Relaxed structures: Pnma Ca2SiO4(100) on Pnma Ca2GeO4(100)

1 cell of Ca2SiO4(100) on 1 of Ca2GeO4(100), with [001] along [001]; the film is strained by +3.2% and +0.4% in the plane and −1.8% along its normal. The learned potential PET-MAD placed the film on the substrate, for up to three pairs of terminations. DFT then relaxed up to 6 Å on each side of the interface, with the rest of the substrate held and the rest of the film rigid, and the same atoms of each slab alone.

The interface (32 Ca, 8 Ge, 64 O and 8 Si atoms), relaxed in r2SCAN+rVV10:
112
Lattice="5.2371 0 0 0 6.7692 0 0 0 57.6" pbc="T T F"
Ca 2.791 1.692 7.218
O 3.718 3.599 7.599
O 3.717 6.556 7.603
Ge 3.054 5.076 8.308
O 1.338 5.077 8.507
O 1.485 1.69 8.912
Ca 0.047 3.426 9.411
Ca 0.047 6.723 9.415
O 3.817 5.074 9.936
O 4.006 1.692 10.423
Ge 2.271 1.691 10.541
O 1.504 0.299 11.292
O 1.502 3.083 11.291
Ca 2.599 5.076 11.875
Ca 5.195 1.692 12.556
O 4.105 3.677 13.197
O 4.105 6.477 13.197
O 1.386 5.077 14.007
Ge 4.877 5.077 13.967
O 1.111 1.692 14.534
Ca 2.619 0 15.061
Ca 2.619 3.385 15.061
O 4.126 5.077 15.589
O 3.851 1.692 16.116
Ge 0.36 1.692 16.155
O 1.132 0.292 16.925
O 1.132 3.092 16.925
Ca 0.042 5.077 17.567
Ca 2.66 1.692 18.233
O 3.75 3.677 18.875
O 3.75 6.477 18.875
Ge 2.979 5.077 19.645
O 1.232 5.077 19.684
O 1.508 1.692 20.211
Ca 0 0 20.738
Ca 0 3.385 20.738
O 3.729 5.077 21.266
Ge 2.258 1.692 21.832
O 4.005 1.692 21.793
O 1.487 0.292 22.603
O 1.487 3.092 22.603
Ca 2.577 5.077 23.244
Ca 5.197 1.692 23.907
O 4.107 3.678 24.542
O 4.107 6.474 24.542
Ge 4.877 5.076 25.308
O 1.384 5.076 25.357
O 1.123 1.692 25.874
Ca 2.624 3.386 26.408
Ca 2.624 6.766 26.408
O 4.129 5.076 26.925
O 3.86 1.691 27.448
Ge 0.367 1.691 27.489
O 1.132 0.298 28.266
O 1.131 3.084 28.266
Ca 0.059 5.076 28.884
Ca 2.68 1.69 29.564
O 3.695 3.759 30.169
O 3.695 6.391 30.17
Si 3.022 5.075 30.903
O 1.387 5.075 30.978
O 1.521 1.69 31.512
Ca 0.008 3.385 31.962
Ca 0.007 6.763 31.966
O 3.727 5.074 32.404
O 3.866 1.69 32.938
Si 2.232 1.69 33.011
O 1.565 0.377 33.752
O 1.564 3.003 33.751
Ca 2.566 5.074 34.347
Ca 5.181 1.691 35.026
O 4.18 3.769 35.627
O 4.18 6.382 35.624
O 1.254 5.076 36.434
Si 4.855 5.076 36.369
O 1.092 1.692 36.983
Ca 2.621 3.384 37.428
Ca 2.622 6.768 37.426
O 4.152 5.077 37.871
O 3.989 1.691 38.419
Si 0.388 1.691 38.486
O 1.063 0.385 39.229
O 1.062 2.997 39.23
Ca 0.063 5.076 39.829
Ca 2.681 1.69 40.512
O 3.68 3.769 41.11
O 3.682 6.382 41.112
O 1.37 5.076 41.921
Si 3.007 5.076 41.855
O 1.533 1.691 42.47
Ca 0.003 3.382 42.911
Ca 0.003 6.768 42.915
O 3.711 5.074 43.357
O 3.873 1.691 43.906
Si 2.236 1.691 43.972
O 1.561 0.384 44.715
O 1.563 2.997 44.716
Ca 2.562 5.075 45.315
Ca 5.198 1.692 46.013
O 4.21 3.772 46.546
O 4.21 6.379 46.545
Si 4.866 5.075 47.284
O 1.251 5.076 47.452
O 1.234 1.69 47.873
Ca 2.7 0.059 48.345
Ca 2.699 3.323 48.347
O 4.125 5.076 48.795
O 4.112 1.691 49.1
Si 0.472 1.691 49.356
O 1.045 0.326 50.069
O 1.045 3.057 50.068
Ca 0.326 5.076 50.386

The strained slab of Pnma Ca2SiO4(100) alone (16 Ca, 32 O and 8 Si atoms), relaxed in r2SCAN+rVV10:
56
Lattice="5.2371 0 0 0 6.7692 0 0 0 33.6" pbc="T T F"
Ca 2.939 1.691 6.602
O 3.663 3.709 6.894
O 3.663 6.442 6.894
Si 3.089 5.076 7.607
O 1.488 5.075 7.855
O 1.495 1.691 8.171
Ca 0.078 3.446 8.616
Ca 0.078 6.705 8.617
O 3.849 5.075 9.092
O 3.865 1.691 9.497
Si 2.242 1.691 9.679
O 1.59 0.386 10.42
O 1.59 2.996 10.419
Ca 2.582 5.075 10.963
Ca 5.181 1.692 11.656
O 4.18 3.769 12.257
O 4.18 6.383 12.254
Si 4.855 5.077 12.999
O 1.254 5.076 13.065
O 1.092 1.692 13.614
Ca 2.622 0 14.056
Ca 2.621 3.385 14.058
O 4.151 5.077 14.501
O 3.989 1.692 15.049
Si 0.388 1.692 15.116
O 1.062 0.385 15.859
O 1.062 2.998 15.86
Ca 0.063 5.077 16.459
Ca 2.681 1.691 17.142
O 3.68 3.769 17.74
O 3.682 6.383 17.742
Si 3.007 5.076 18.485
O 1.37 5.077 18.551
O 1.532 1.691 19.099
Ca 0.003 3.383 19.541
Ca 0.003 6.768 19.545
O 3.711 5.075 19.987
O 3.873 1.691 20.536
Si 2.236 1.691 20.602
O 1.561 0.385 21.345
O 1.563 2.998 21.346
Ca 2.562 5.075 21.945
Ca 5.198 1.693 22.643
O 4.21 3.773 23.176
O 4.21 6.379 23.175
Si 4.866 5.076 23.914
O 1.251 5.077 24.082
O 1.234 1.691 24.503
Ca 2.7 0.059 24.975
Ca 2.699 3.324 24.977
O 4.125 5.076 25.425
O 4.112 1.691 25.73
Si 0.472 1.692 25.986
O 1.045 0.326 26.699
O 1.045 3.058 26.698
Ca 0.326 5.077 27.016
